Relaxed structures from a DFT study of self-trapped holes (a peroxide at charge +2) in amorphous In-Ga-Zn oxide (In:Ga:Zn = 2:1:1)

They can include metastable forms and reference structures, such as a clean host or a free molecule. Learned potentials proposed many of the starting structures, and made any amorphous part.

A periodic cell (Ga18In36O99Zn18, charge +2), relaxed in r2SCAN:
171
Lattice="13.0108 0 0 0 13.0108 0 0 0 13.0108" pbc="T T T"
O 7.31 3.399 0.191
Zn 5.138 6.321 0.182
O 5.772 10.423 0.193
In 12.188 0.456 0.271
Zn 7.997 5.203 0.335
O 8.939 6.923 0.27
O 11.663 6.795 0.382
Zn 4.284 3.242 0.717
In 1.281 10.641 0.746
Zn 10.421 11.002 0.68
O 5.327 1.455 0.847
O 12.775 4.01 0.765
Ga 7.156 1.724 0.95
Ga 0.058 5.779 1.147
O 6.406 7.526 1.109
O 3.204 9.857 1.264
O 4.506 4.99 1.37
O 0.537 8.741 1.422
Zn 11.04 3.307 1.55
O 9.632 4.713 1.467
Zn 2.481 7.936 1.503
Zn 0.984 2.68 1.673
O 2.885 2.415 1.8
In 3.471 0.433 1.89
O 12.342 11.188 1.854
O 1.625 6.256 1.976
O 12.797 1.07 2.123
In 10.238 6.768 2.075
Zn 5.963 10.686 2.074
O 8.251 1.743 2.42
O 9.7 11.773 2.366
O 1.915 11.917 2.487
O 10.377 8.858 2.552
Zn 12.246 9.385 2.74
O 12.106 5.956 2.909
O 4.774 12.112 2.912
Ga 0.149 12.476 2.903
In 8.612 3.767 2.992
O 7.577 9.886 3.027
Zn 9.386 0.437 3.123
Ga 4.983 4.935 3.126
In 7.023 7.729 3.066
O 6.525 3.925 3.172
Ga 9.38 10.221 3.319
O 5.159 9.376 3.367
In 3.287 10.432 3.377
O 10.668 3.081 3.515
O 0.944 3.441 3.532
O 8.619 6.386 3.517
O 2.686 8.217 3.716
O 5.402 6.615 3.829
In 0.874 6.948 3.839
O 2.976 1.028 4.25
Ga 2.502 2.856 4.269
In 12.227 4.287 4.327
O 3.892 4.11 4.38
O 12.961 8.724 4.467
Ga 4.168 7.718 4.677
O 12.978 12.37 4.687
Ga 6.346 9.887 4.761
Zn 6.574 3.147 4.896
In 4.755 12.964 4.977
O 9.673 0.576 5.13
O 8.557 3.877 5.137
O 9.874 10.571 5.096
Ga 8.862 5.799 5.28
O 7.543 8.582 5.324
O 3.221 11.362 5.331
Zn 1.776 12.839 5.337
O 6.412 1.285 5.356
O 6.388 11.565 5.424
O 0.369 5.724 5.599
O 10.65 5.769 5.625
In 10.126 2.592 5.828
O 5.002 8.996 5.833
In 11.288 11.996 5.789
In 7.867 12.877 6.031
O 2.26 3.055 6.213
O 12.064 3.173 6.178
O 4.038 6.595 6.236
Ga 0.459 9.117 6.167
O 5.883 3.798 6.577
In 3.871 4.499 6.574
O 7.714 6.208 6.604
O 2.196 8.951 6.739
In 8.857 9.464 6.696
Ga 11.898 6.386 6.771
O 12.508 10.536 6.94
O 4.266 0.451 7.041
O 1.164 0.282 7.122
In 6.024 7.462 7.057
In 3.868 10.253 7.133
In 0.707 4.143 7.193
O 12.845 7.817 7.372
In 5.634 1.923 7.54
O 8.727 11.475 7.454
O 11.22 0.088 7.614
O 9.257 2.945 7.794
O 10.135 8.227 7.756
O 7.294 0.699 7.936
In 2.634 1.44 7.933
In 2.857 7.331 7.948
In 7.33 4.682 7.983
O 2.41 5.267 8.105
O 7.39 8.67 8.22
O 12.179 5.264 8.325
In 0.704 11.664 8.29
O 3.957 2.99 8.395
O 4.621 8.529 8.43
O 5.763 5.936 8.601
O 5.403 11.035 8.615
Ga 9.979 12.21 8.635
Zn 12.3 1.287 8.828
O 0.963 2.691 8.847
In 11.8 8.99 8.784
O 2.681 10.984 8.794
Zn 8.768 7.367 8.904
Zn 7.068 12.107 9.014
Ga 8.319 1.907 9.065
O 6.685 2.978 9.159
O 8.875 5.478 9.247
In 10.427 4.095 9.265
Ga 6.131 9.409 9.427
O 10.72 10.785 9.53
O 0.299 10.145 9.724
O 9.065 0.295 9.79
O 2.182 7.907 9.834
Ga 4.159 11.803 9.846
O 0.14 12.906 9.897
O 3.239 0.487 9.971
In 3.298 4.135 9.953
O 11.351 2.377 10.056
O 1.224 3.434 10.113
Zn 12.862 6.027 10.136
O 7.584 10.677 10.249
Ga 2.067 9.712 10.268
Zn 5.575 6.635 10.359
O 11.792 7.673 10.472
O 8.697 2.842 10.694
O 5.71 12.65 10.745
O 8.911 7.995 10.806
O 3.822 5.815 10.939
O 11.334 4.952 11.027
O 5.932 8.459 11.032
In 9.527 9.972 11.013
Zn 12.18 11.357 11.05
O 3.675 10.443 11.088
In 6.725 3.67 11.2
In 1.642 0.364 11.36
Ga 2.548 7.047 11.464
O 4.596 3.101 11.55
In 9.567 1.204 11.696
In 12.395 3.254 11.725
In 10.278 6.629 11.673
In 4.645 1.034 11.819
O 6.593 5.678 11.843
O 0.904 6.323 11.859
O 1.538 9.287 12.025
In 7.067 11.646 12.107
O 10.688 12.466 12.212
O 11.295 9.866 12.257
O 0.656 1.799 12.45
In 12.753 8.322 12.374
O 0.485 11.983 12.424
In 7.466 8.33 12.539
O 7.805 0.493 12.708
Ga 4.202 9.585 12.661
O 3.159 0.011 12.824
O 3.704 7.729 12.807
O 8.525 10.231 12.844
O 10.893 2.173 12.996

A periodic cell (Ga18In36O99Zn18, charge +2), relaxed in HSE06:
171
Lattice="13.0108 0 0 0 13.0108 0 0 0 13.0108" pbc="T T T"
In 12.183 0.482 0.24
O 7.305 3.361 0.189
Zn 5.139 6.329 0.196
O 8.955 6.882 0.25
O 5.722 10.465 0.212
Zn 8.001 5.165 0.334
O 11.668 6.796 0.388
Zn 4.279 3.232 0.716
Zn 10.426 11 0.689
O 5.315 1.438 0.841
O 12.766 4.008 0.753
In 1.253 10.648 0.759
Ga 7.139 1.694 0.952
O 6.429 7.529 1.093
Ga 0.038 5.771 1.168
O 3.171 9.868 1.278
O 4.528 4.976 1.375
O 0.526 8.744 1.411
Zn 11.028 3.309 1.53
O 9.607 4.702 1.504
Zn 2.458 7.946 1.509
Zn 0.979 2.685 1.685
O 2.874 2.393 1.774
In 3.46 0.426 1.884
O 12.343 11.178 1.879
O 1.601 6.261 1.987
O 12.796 1.063 2.088
In 10.225 6.76 2.077
Zn 5.96 10.695 2.088
O 8.234 1.713 2.422
O 9.685 11.744 2.379
O 1.908 11.924 2.494
O 10.376 8.84 2.563
Zn 12.243 9.37 2.75
O 12.092 5.944 2.913
O 4.755 12.13 2.924
Ga 0.141 12.487 2.896
In 8.617 3.712 3.002
O 7.575 9.863 3.045
Zn 9.36 0.403 3.146
Ga 4.996 4.938 3.131
In 7.013 7.737 3.051
O 6.545 3.946 3.197
Ga 9.379 10.197 3.337
O 5.152 9.4 3.378
In 3.288 10.449 3.384
O 10.68 3.065 3.508
O 0.952 3.434 3.542
O 8.619 6.441 3.522
O 2.686 8.218 3.722
O 5.392 6.638 3.798
In 0.876 6.944 3.842
O 2.981 1.04 4.266
Ga 2.509 2.862 4.287
In 12.231 4.274 4.316
O 3.896 4.117 4.376
O 12.981 8.712 4.47
Ga 4.168 7.726 4.678
O 12.958 12.425 4.68
Ga 6.34 9.898 4.771
Zn 6.583 3.156 4.916
In 4.753 12.976 4.989
O 9.651 0.581 5.147
O 8.582 3.876 5.127
O 9.896 10.564 5.105
Ga 8.864 5.806 5.263
O 3.224 11.363 5.34
Zn 1.77 12.847 5.342
O 6.41 1.293 5.371
O 7.534 8.619 5.367
O 6.399 11.59 5.396
O 0.375 5.718 5.581
O 10.644 5.789 5.625
In 10.135 2.587 5.824
O 4.994 9.005 5.831
In 11.301 11.984 5.792
In 7.853 12.895 6.057
O 2.274 3.076 6.218
O 12.059 3.199 6.169
O 4.064 6.598 6.23
Ga 0.469 9.108 6.173
O 5.872 3.806 6.587
In 3.877 4.511 6.566
O 7.685 6.194 6.564
Ga 11.922 6.375 6.74
In 8.852 9.492 6.711
O 2.199 8.923 6.751
O 12.551 10.552 6.921
O 4.281 0.483 7.042
In 6.043 7.484 7.046
O 1.192 0.281 7.143
In 3.854 10.238 7.138
In 0.723 4.141 7.186
O 12.806 7.829 7.358
O 8.721 11.491 7.455
O 11.232 0.054 7.612
In 5.645 1.943 7.553
O 9.299 2.922 7.789
O 10.12 8.289 7.783
In 2.653 1.438 7.947
O 7.29 0.716 7.959
In 7.316 4.713 7.981
In 2.899 7.325 7.954
O 2.432 5.276 8.085
O 7.39 8.671 8.228
O 12.208 5.27 8.301
In 0.712 11.665 8.293
O 3.964 2.986 8.409
O 4.629 8.538 8.417
O 5.778 5.973 8.592
O 5.396 11.031 8.626
Ga 9.981 12.203 8.639
Zn 12.306 1.278 8.827
O 0.996 2.71 8.843
In 11.798 8.992 8.792
O 2.678 10.972 8.794
Zn 8.78 7.377 8.907
Zn 7.05 12.121 9.033
Ga 8.346 1.922 9.066
O 6.712 3.016 9.143
In 10.471 4.129 9.194
O 8.903 5.473 9.181
Ga 6.137 9.407 9.424
O 10.714 10.783 9.546
O 0.298 10.139 9.709
O 9.09 0.304 9.787
O 2.21 7.908 9.834
Ga 4.151 11.789 9.854
O 0.139 12.894 9.895
O 3.225 0.466 9.979
O 11.372 2.433 9.995
In 3.303 4.127 9.95
O 1.248 3.437 10.079
Zn 12.873 6.042 10.134
Ga 2.062 9.705 10.268
O 7.588 10.686 10.251
Zn 5.588 6.619 10.368
O 11.806 7.683 10.476
O 8.663 2.793 10.725
O 8.943 7.987 10.81
O 5.694 12.639 10.763
O 3.822 5.8 10.934
O 11.334 4.965 11
O 5.971 8.445 11.02
In 9.523 9.969 11.018
O 3.67 10.431 11.089
Zn 12.182 11.34 11.057
In 6.718 3.639 11.206
In 1.63 0.355 11.358
O 4.604 3.071 11.536
Ga 2.563 7.041 11.457
In 9.515 1.167 11.725
In 12.356 3.255 11.7
In 10.31 6.635 11.678
In 4.629 1.016 11.826
O 6.593 5.643 11.844
O 0.913 6.349 11.849
O 1.518 9.319 12.025
In 7.042 11.608 12.107
O 10.676 12.469 12.24
O 11.289 9.858 12.257
O 0.62 1.803 12.387
In 12.761 8.321 12.377
O 0.472 11.993 12.437
In 7.493 8.283 12.515
O 7.787 0.438 12.737
Ga 4.169 9.607 12.685
O 3.138 0.021 12.822
O 3.696 7.741 12.806
O 8.496 10.191 12.826
O 10.871 2.178 12.963

A periodic cell (Ga18In36O99Zn18, charge +1, net moment 1 μB), relaxed in r2SCAN:
171
Lattice="13.0108 0 0 0 13.0108 0 0 0 13.0108" pbc="T T T"
In 12.222 0.511 0.204
O 7.303 3.389 0.165
Zn 5.183 6.328 0.205
O 5.796 10.446 0.194
Zn 8.029 5.184 0.291
O 8.937 6.927 0.273
O 11.667 6.824 0.408
Zn 4.28 3.242 0.654
Zn 10.47 11.028 0.671
O 5.344 1.416 0.816
O 12.817 4.037 0.756
In 1.309 10.655 0.758
Ga 7.171 1.704 0.908
Ga 0.193 5.828 1.048
O 6.406 7.58 1.103
O 3.231 9.857 1.276
O 4.528 4.976 1.353
O 0.579 8.743 1.444
Zn 11.07 3.357 1.516
O 9.624 4.713 1.452
Zn 2.508 7.927 1.542
O 2.904 2.402 1.742
Zn 1.013 2.706 1.656
O 12.347 11.162 1.841
In 3.487 0.423 1.878
O 12.846 1.068 2.066
O 1.691 6.241 2.068
In 10.267 6.752 2.086
Zn 5.992 10.692 2.079
O 8.233 1.723 2.402
O 9.725 11.777 2.366
O 1.921 11.91 2.498
O 10.393 8.851 2.566
Zn 12.265 9.366 2.745
O 12.132 5.94 2.887
O 4.787 12.105 2.913
Ga 0.139 12.476 2.864
In 8.607 3.741 2.966
O 7.599 9.899 3.034
Zn 9.394 0.444 3.114
Ga 4.979 4.923 3.115
In 7.021 7.74 3.059
O 6.524 3.921 3.176
Ga 9.403 10.225 3.321
O 5.192 9.369 3.369
In 3.31 10.417 3.377
O 10.657 3.058 3.461
O 0.957 3.406 3.515
O 8.606 6.39 3.493
O 2.689 8.249 3.748
O 5.391 6.613 3.809
In 0.864 6.916 3.862
O 2.989 1.012 4.211
Ga 2.508 2.84 4.269
In 12.228 4.26 4.274
O 3.889 4.104 4.368
O 12.954 8.694 4.478
O 12.964 12.367 4.647
Ga 4.165 7.702 4.683
Ga 6.357 9.884 4.772
Zn 6.558 3.139 4.9
In 4.757 12.96 4.981
O 9.662 0.573 5.125
O 8.544 3.861 5.115
O 9.881 10.578 5.103
O 6.405 1.276 5.342
Ga 8.834 5.79 5.252
O 7.559 8.591 5.333
O 3.246 11.335 5.324
Zn 1.788 12.79 5.274
O 6.385 11.558 5.444
O 0.356 5.664 5.593
O 10.621 5.781 5.566
In 10.102 2.585 5.824
O 5.003 8.983 5.837
In 11.304 12.002 5.792
In 7.858 12.885 6.033
O 12.046 3.124 6.088
O 2.258 3.036 6.184
O 4.015 6.591 6.24
Ga 0.432 9.076 6.182
O 7.647 6.173 6.549
O 5.834 3.769 6.579
In 3.827 4.495 6.576
Ga 11.888 6.314 6.73
In 8.862 9.477 6.709
O 2.162 8.937 6.79
O 12.484 10.502 6.934
O 4.219 0.469 7.028
O 1.217 0.148 7.059
In 6.005 7.454 7.061
In 3.853 10.231 7.136
In 0.642 4.02 7.219
O 12.81 7.758 7.364
O 8.726 11.489 7.466
O 11.249 0.102 7.611
In 5.565 1.92 7.58
O 9.216 2.912 7.782
O 10.109 8.244 7.799
O 7.239 0.687 7.933
In 2.554 1.452 7.905
In 7.282 4.668 7.959
In 2.833 7.309 7.985
O 2.356 5.258 8.072
O 12.056 5.169 8.247
O 7.372 8.658 8.22
In 0.7 11.613 8.281
O 3.893 3 8.442
O 4.589 8.517 8.445
O 5.735 5.936 8.589
O 5.407 11.015 8.602
Ga 10.012 12.225 8.626
Zn 12.374 1.336 8.849
O 0.927 2.573 8.752
In 11.806 8.934 8.807
O 2.685 10.942 8.819
Zn 8.745 7.355 8.921
Ga 8.267 1.882 9.049
Zn 7.086 12.076 8.995
O 6.641 2.965 9.159
O 8.807 5.465 9.2
In 10.329 4.045 9.316
Ga 6.119 9.392 9.432
O 10.737 10.783 9.514
O 0.31 10.089 9.713
O 9.051 0.283 9.771
Ga 4.174 11.775 9.846
In 3.09 4.16 9.936
O 2.156 7.835 9.912
O 0.13 12.85 9.88
O 3.256 0.449 9.963
Zn 12.824 5.891 10.021
O 11.314 2.336 10.111
O 7.58 10.661 10.25
Ga 2.087 9.67 10.274
Zn 5.555 6.604 10.362
O 1.029 4.393 10.548
O 11.934 7.579 10.475
O 8.665 2.851 10.657
O 5.722 12.641 10.74
O 8.978 8.009 10.8
O 3.816 5.783 10.941
O 11.23 4.947 11.034
O 5.971 8.424 11.024
In 9.532 10.007 11
Zn 12.197 11.342 11.037
O 3.732 10.389 11.073
In 6.661 3.659 11.19
In 1.655 0.303 11.322
Ga 2.583 7.003 11.549
In 9.631 1.242 11.634
O 4.54 3.08 11.557
In 12.445 3.322 11.702
In 10.33 6.668 11.711
In 4.622 1.011 11.803
O 6.595 5.666 11.841
O 1.557 9.347 12.04
In 7.088 11.667 12.101
O 11.312 9.851 12.229
O 10.711 12.477 12.191
O 0.696 1.81 12.327
O 0.997 6.425 12.278
In 12.794 8.337 12.396
O 0.483 11.981 12.43
In 7.498 8.341 12.533
O 7.863 0.506 12.666
Ga 4.23 9.588 12.681
O 3.753 7.737 12.839
O 8.549 10.247 12.838
O 3.158 12.966 12.82
O 10.922 2.205 12.979

A periodic cell (Ga18In36O99Zn18, charge +1, net moment 1 μB), relaxed in HSE06:
171
Lattice="13.0108 0 0 0 13.0108 0 0 0 13.0108" pbc="T T T"
In 12.22 0.534 0.182
O 7.319 3.353 0.151
Zn 5.178 6.335 0.215
O 5.759 10.484 0.212
Zn 8.028 5.16 0.295
O 8.951 6.896 0.257
O 11.668 6.83 0.415
Zn 4.285 3.229 0.652
O 12.811 4.039 0.74
Zn 10.477 11.033 0.679
O 5.345 1.4 0.808
In 1.288 10.662 0.766
Ga 7.167 1.678 0.9
Ga 0.193 5.83 1.032
O 6.428 7.577 1.086
O 3.206 9.871 1.285
O 4.554 4.961 1.355
O 0.568 8.754 1.434
Zn 11.059 3.369 1.501
O 9.598 4.71 1.489
Zn 2.488 7.941 1.551
O 2.902 2.384 1.725
Zn 1.013 2.708 1.661
In 3.482 0.416 1.875
O 12.347 11.161 1.861
O 12.846 1.064 2.037
O 1.668 6.251 2.072
In 10.261 6.746 2.094
Zn 5.992 10.7 2.094
O 8.225 1.696 2.395
O 9.709 11.75 2.376
O 1.917 11.914 2.502
O 10.396 8.836 2.583
Zn 12.264 9.36 2.755
O 12.12 5.927 2.888
O 4.771 12.117 2.923
Ga 0.137 12.486 2.859
In 8.613 3.691 2.976
In 7.009 7.747 3.043
Zn 9.374 0.414 3.134
Ga 4.996 4.925 3.115
O 7.6 9.875 3.051
O 6.547 3.939 3.197
Ga 9.404 10.203 3.339
O 5.189 9.388 3.379
In 3.312 10.427 3.382
O 10.67 3.049 3.451
O 0.967 3.398 3.518
O 8.605 6.445 3.501
O 2.69 8.253 3.75
O 5.381 6.631 3.783
In 0.851 6.909 3.857
O 2.994 1.018 4.22
Ga 2.518 2.841 4.272
In 12.237 4.246 4.255
O 3.898 4.104 4.358
O 12.974 8.682 4.482
O 12.949 12.406 4.64
Ga 4.162 7.705 4.683
Ga 6.351 9.891 4.785
Zn 6.565 3.144 4.916
In 4.753 12.969 4.99
O 9.639 0.583 5.139
O 8.566 3.86 5.105
O 9.901 10.578 5.114
Ga 8.828 5.798 5.239
O 6.403 1.279 5.349
O 3.255 11.328 5.33
Zn 1.787 12.787 5.278
O 7.554 8.627 5.378
O 6.394 11.578 5.418
O 0.357 5.657 5.577
O 10.605 5.803 5.576
In 10.108 2.583 5.82
O 4.995 8.984 5.838
In 11.322 11.988 5.799
O 12.039 3.146 6.07
In 7.845 12.901 6.05
O 2.272 3.06 6.178
O 4.03 6.589 6.235
Ga 0.437 9.058 6.192
O 7.607 6.156 6.511
O 5.821 3.772 6.588
In 3.829 4.504 6.554
Ga 11.904 6.294 6.709
In 8.859 9.504 6.725
O 2.162 8.905 6.804
O 12.519 10.505 6.925
O 4.223 0.505 7.021
O 1.248 0.13 7.073
In 6.017 7.472 7.055
In 3.836 10.213 7.14
In 0.648 3.999 7.208
O 12.77 7.759 7.358
O 8.719 11.506 7.469
O 11.264 0.07 7.608
In 5.567 1.934 7.588
O 9.252 2.886 7.775
O 10.095 8.308 7.832
O 7.228 0.698 7.947
In 2.554 1.457 7.91
In 7.256 4.696 7.958
In 2.868 7.303 7.995
O 2.38 5.264 8.068
O 12.077 5.16 8.232
O 7.368 8.652 8.23
In 0.707 11.613 8.287
O 4.593 8.521 8.436
O 3.898 2.992 8.45
O 5.734 5.964 8.589
O 5.397 11.008 8.612
Ga 10.015 12.225 8.628
O 0.951 2.588 8.739
In 11.805 8.943 8.812
O 2.682 10.923 8.821
Zn 12.405 1.342 8.859
Zn 8.756 7.365 8.927
Ga 8.281 1.89 9.038
Zn 7.07 12.081 9.003
O 6.662 2.992 9.146
O 8.824 5.46 9.138
In 10.331 4.049 9.29
Ga 6.123 9.389 9.433
O 10.73 10.789 9.532
O 0.308 10.086 9.703
O 9.065 0.295 9.763
In 3.122 4.176 9.905
O 2.176 7.833 9.917
Ga 4.164 11.761 9.855
O 0.138 12.84 9.883
O 3.245 0.426 9.977
Zn 12.795 5.907 9.988
O 11.327 2.371 10.081
O 7.583 10.667 10.25
Ga 2.082 9.663 10.276
Zn 5.561 6.595 10.376
O 11.937 7.595 10.481
O 1.046 4.416 10.56
O 8.661 2.83 10.658
O 9.003 8.002 10.807
O 5.707 12.628 10.754
O 3.807 5.775 10.95
O 11.225 4.96 11.012
O 6 8.414 11.018
In 9.528 10.001 11.002
Zn 12.2 11.337 11.044
O 3.724 10.378 11.079
In 6.666 3.635 11.192
In 1.647 0.303 11.326
O 4.565 3.054 11.549
In 9.598 1.222 11.646
Ga 2.581 7.004 11.557
In 12.4 3.322 11.697
In 10.354 6.677 11.721
In 4.613 0.996 11.806
O 6.593 5.634 11.841
O 1.536 9.369 12.039
In 7.071 11.638 12.097
O 11.304 9.851 12.23
O 10.708 12.49 12.214
O 0.665 1.819 12.278
O 0.996 6.433 12.28
In 12.795 8.344 12.401
O 0.477 11.995 12.444
In 7.52 8.305 12.515
O 7.853 0.467 12.67
Ga 4.208 9.607 12.701
O 3.746 7.75 12.841
O 8.522 10.215 12.817
O 3.143 12.986 12.821
O 10.902 2.212 12.957
